Relaxed structures from a DFT study of the gas-phase protolysis WCl6 + CH3CH(CH3)OH → W(CH3CH(CH3)O)Cl5 + HCl

They can include metastable forms and fragments. Learned potentials proposed many of the starting structures.

A free molecule (3 C, 5 Cl, 7 H, 1 O and 1 W atoms, singlet), relaxed in ωB97X-D3(BJ):
17
pbc="F F F"
W -1.96 0.652 -0.677
C 1.155 -0.199 1.729
H 0.282 -0.248 2.397
H 1.578 0.816 1.769
H 1.913 -0.911 2.09
C 0.763 -0.56 0.307
H 0.308 -1.565 0.269
C 1.881 -0.444 -0.716
H 1.509 -0.675 -1.725
H 2.304 0.572 -0.715
H 2.679 -1.158 -0.464
O -0.297 0.32 -0.096
Cl -4.13 0.753 -1.415
Cl -2.16 -1.653 -0.855
Cl -1.258 0.791 -2.861
Cl -2.77 0.591 1.477
Cl -1.798 2.922 -0.517
